Ca2Y3TiO8 (Cm)

This crystal was modelled from CaLu2O4 (Cmcm; itself a constructed crystal) by replacing 75% of the Lu by Y in an ordered pattern, then replacing Lu by Ti.

The geometry is from r2SCAN (VASP, 520 eV cutoff) under symmetry constraints. Values from PBEsol (VASP) and the machine-learned potential MACE-MPA-0 follow a separate relaxation.

Computing times, on virtual CPUs of a shared Intel Xeon server
Method | k-points | One run
r2SCAN (VASP) | 10×10×3 | not given
r2SCAN (GPAW) | 10×10×3 | 29 min on 8 CPUs
PBEsol (VASP) | 10×10×3 | not given
TM (VASP) | 10×10×3 | not given
MACE-MPA-0 | n/a | under 1 s on 1 CPU
PBEsol+DMFT (w2dynamics) | 12×12×4 | not given
One run is the wall time to compute the 14-atom cell from scratch, at fixed geometry with those k-points, plus any analysis of its bands, orbitals and charges, which differs between methods. DMFT's k-points and times are for primitive cells, which can have fewer atoms, and one run covers its bands and all the iterations of its loop.

The density of states is a broadened average over interpolated bands, and can be 20% or more from the value at the Fermi level itself.

Method | Formation energy (eV/atom) | Volume per atom (Å³) | Bulk modulus (GPa) | Density of states within 0.4 eV of E_F (states/eV per atom)
r2SCAN | −3.536 | 13.21 | n/a | 0.12
PBEsol | −3.331 | 12.93 | n/a | 0.16
MACE-MPA-0 | −3.342 | 13.63 | 123 | n/a

It has no band gap in r2SCAN, and the states at the Fermi level are mainly Ti d. Dynamical mean-field theory (PBEsol+DMFT in w2dynamics; U = 4.6 eV and J = 0.57 eV on Ti d; a static U of 8 eV on O p) describes the paramagnet at 600 K. Such results depend on U and J, and a gap is typically 0.6 eV off. The paramagnet is an insulator, whose states are 84% Ti d just below the gap and 62% just above. It has a gap of about 0.3 eV and unscreened d moments of up to 0.8 μB.

At 0 K, MACE-MPA-0 finds no imaginary vibration in a supercell of 56 atoms.

The crystal is monoclinic, Cm (No. 8), with a = 10.689 Å, b = 3.237 Å, c = 10.690 Å, β = 90.9°. Its sites are O 2a (0.0077, 0, 0.9913), 2a (0.9992, 0, 0.5101), 2a (0.4627, 0, 0.2459), 2a (0.5445, 0, 0.7702), 2a (0.2741, 0, 0.6184), 2a (0.7275, 0, 0.3852), 2a (0.7216, 0, 0.0970), 2a (0.2569, 0, 0.8834); Ca 2a (0.1152, 0, 0.2390), 2a (0.8846, 0, 0.7622); Y 2a (0.3732, 0, 0.0610), 2a (0.6342, 0, 0.5825), 2a (0.3681, 0, 0.4252); Ti 2a (0.6305, 0, 0.9285).